Relaxed crystal structures

ZnSi3ON4 (Cc), relaxed in r2SCAN:
{"group": "Cc", "cell": {"a": 14.664, "b": 5.424, "c": 4.935, "beta": 89.37}, "sites": [["Zn", "4a", 0.2, 0.3548, 0.78], ["Si", "4a", 0.1138, 0.1372, 0.2843], ["Si", "4a", 0.3202, 0.1703, 0.2361], ["Si", "4a", 0.417, 0.3358, 0.7348], ["N", "4a", 0.1164, 0.1357, 0.6239], ["N", "4a", 0.2136, 0.2959, 0.1771], ["N", "4a", 0.3387, 0.1259, 0.5894], ["N", "4a", 0.3946, 0.3799, 0.0798], ["O", "4a", 0.0184, 0.273, 0.181]]}

Mg6Zn2NiO9 (P-3m1), relaxed in r2SCAN:
{"group": "P-3m1", "cell": {"a": 2.982, "c": 21.889}, "sites": [["Ni", "1a", 0, 0, 0], ["Zn", "2d", "1/3", "2/3", 0.1113], ["Mg", "2d", "2/3", "1/3", 0.223], ["Mg", "2c", 0, 0, 0.3338], ["Mg", "2d", "1/3", "2/3", 0.4446], ["O", "2d", "2/3", "1/3", 0.0547], ["O", "2c", 0, 0, 0.1687], ["O", "2d", "1/3", "2/3", 0.2784], ["O", "2d", "2/3", "1/3", 0.3892], ["O", "1b", 0, 0, 0.5]]}

ZnAlP2N5 (Cm), relaxed in r2SCAN:
{"group": "Im", "cell": {"a": 14.396, "b": 2.857, "c": 4.676, "beta": 88.67}, "sites": [["Zn", "2a", 0.2, 0, 0.02], ["Al", "2a", 0.8159, 0, -0.005], ["P", "2a", 0.607, 0, 0.0198], ["P", "2a", 0.4146, 0, -0.0233], ["N", "2a", 0.5149, 0, 0.8373], ["N", "2a", 0.1126, 0, 0.7129], ["N", "2a", 0.7016, 0, 0.8136], ["N", "2a", 0.3315, 0, 0.7387], ["N", "2a", 0.8955, 0, 0.6729]]}

ZnSi2PN5 (Cm), relaxed in r2SCAN:
{"group": "Cm", "cell": {"a": 10.01, "b": 2.869, "c": 6.995, "beta": 106.21}, "sites": [["Zn", "2a", 0.693, 0, 0.781], ["Si", "2a", -0.0108, 0, -0.0187], ["Si", "2a", 0.3036, 0, 0.1825], ["P", "2a", 0.9343, 0, 0.5498], ["N", "2a", 0.813, 0, 0.3302], ["N", "2a", 0.4487, 0, 0.094], ["N", "2a", 0.1611, 0, 0.9787], ["N", "2a", 0.8773, 0, 0.7412], ["N", "2a", 0.5245, 0, 0.5499]]}

ZnSi2PN5 (Cmc21), relaxed in r2SCAN:
{"group": "Cmc2_1", "cell": {"a": 2.87, "b": 9.956, "c": 13.18}, "sites": [["Zn", "4a", 0, 0.399, 0.8905], ["Si", "4a", 0, 0.6596, 0.9965], ["Si", "4a", 0, 0.9339, 0.0969], ["P", "4a", 0, 0.6834, 0.7749], ["N", "4a", 0, 0.4067, 0.1695], ["N", "4a", 0, 0.0978, 0.056], ["N", "4a", 0, 0.8322, 0.9912], ["N", "4a", 0, 0.5932, 0.8752], ["N", "4a", 0, 0.2741, 0.771]]}

ZnAlP2N5 (Cm), relaxed in r2SCAN:
{"group": "Cm", "cell": {"a": 9.946, "b": 2.848, "c": 7.061, "beta": 104.14}, "sites": [["Zn", "2a", 0.693, 0, 0.781], ["P", "2a", 0.9898, 0, 0.9733], ["Al", "2a", 0.2954, 0, 0.199], ["P", "2a", 0.9374, 0, 0.5504], ["N", "2a", 0.8127, 0, 0.3594], ["N", "2a", 0.4517, 0, 0.083], ["N", "2a", 0.1517, 0, 0.9718], ["N", "2a", 0.8839, 0, 0.755], ["N", "2a", 0.5303, 0, 0.557]]}

ZnSi3ON4 (C2/m), relaxed in r2SCAN:
{"group": "C2/m", "cell": {"a": 18.499, "b": 2.928, "c": 7.631, "beta": 102.36}, "sites": [["Zn", "4i", 0.0155, 0, 0.1893], ["Si", "4i", 0.6518, 0, 0.4085], ["Si", "4i", 0.7844, 0, 0.2417], ["Si", "4i", 0.6326, 0, 0.006], ["N", "4i", 0.0799, 0, 0.9799], ["N", "4i", 0.6894, 0, 0.219], ["N", "4i", 0.1761, 0, 0.5308], ["N", "4i", 0.3119, 0, 0.1506], ["O", "4i", 0.5616, 0, 0.3361]]}

ZnBeP2ON4 (Cmc21), relaxed in r2SCAN:
{"group": "Cmc2_1", "cell": {"a": 2.779, "b": 9.807, "c": 12.716}, "sites": [["Zn", "4a", 0, 0.3977, 0.89], ["P", "4a", 0, 0.663, 0.9942], ["Be", "4a", 0, 0.9344, 0.093], ["P", "4a", 0, 0.6847, 0.7668], ["O", "4a", 0, 0.412, 0.1685], ["N", "4a", 0, 0.101, 0.0512], ["N", "4a", 0, 0.8261, 0.9891], ["N", "4a", 0, 0.5951, 0.8735], ["N", "4a", 0, 0.2763, 0.7608]]}

ZnSi2PN5 (Cmc21), relaxed in HSEsol:
{"group": "Cmc2_1", "cell": {"a": 2.854, "b": 9.908, "c": 13.118}, "sites": [["Zn", "4a", 0, 0.3986, 0.8905], ["Si", "4a", 0, 0.6592, 0.996], ["Si", "4a", 0, 0.9335, 0.0965], ["P", "4a", 0, 0.6834, 0.7747], ["N", "4a", 0, 0.406, 0.1691], ["N", "4a", 0, 0.0977, 0.0558], ["N", "4a", 0, 0.8321, 0.9904], ["N", "4a", 0, 0.5926, 0.8747], ["N", "4a", 0, 0.2735, 0.7713]]}

ZnSi2PN5 (P21), relaxed in r2SCAN:
{"group": "P2_1", "cell": {"a": 7.739, "b": 4.867, "c": 5.35, "beta": 108.51}, "sites": [["Zn", "2a", 0.3969, 0.785, 0.5462], ["Si", "2a", 0.8083, 0.2766, 0.0277], ["Si", "2a", 0.6114, 0.7809, 0.1165], ["P", "2a", 0.1842, 0.2897, 0.2835], ["N", "2a", 0.2156, 0.6139, 0.2616], ["N", "2a", 0.7557, 0.6299, -0.0345], ["N", "2a", 0.3561, 0.1909, 0.5583], ["N", "2a", 0.603, 0.1461, 0.0872], ["N", "2a", -0.0092, 0.192, 0.2749]]}

ZnSi2PN5 (P21), relaxed in r2SCAN:
{"group": "P2_1", "cell": {"a": 15.063, "b": 4.856, "c": 5.257, "beta": 89.88}, "sites": [["Zn", "2a", 0.3447, 0.786, 0.0874], ["Zn", "2a", 0.4463, 0.785, 0.5849], ["Si", "2a", 0.241, 0.286, 0.904], ["Si", "2a", 0.3416, 0.2849, 0.4305], ["Si", "2a", 0.4455, 0.2886, 0.9211], ["Si", "2a", 0.0509, 0.7355, 0.5796], ["P", "2a", 0.2421, 0.769, 0.5974], ["P", "2a", 0.0492, 0.224, 0.9179], ["N", "2a", 0.2571, 0.6293, 0.8724], ["N", "2a", 0.2642, 0.1111, 0.6139], ["N", "2a", 0.3441, 0.1985, 0.0983], ["N", "2a", 0.3306, 0.6424, 0.4337], ["N", "2a", 0.4633, 0.6375, 0.9436], ["N", "2a", 0.4384, 0.2019, 0.5988], ["N", "2a", 0.0216, 0.567, 0.8748], ["N", "2a", 0.0232, 0.0842, 0.6378], ["N", "2a", 0.1452, 0.1742, 0.0121], ["N", "2a", 0.1526, 0.6883, 0.4743]]}
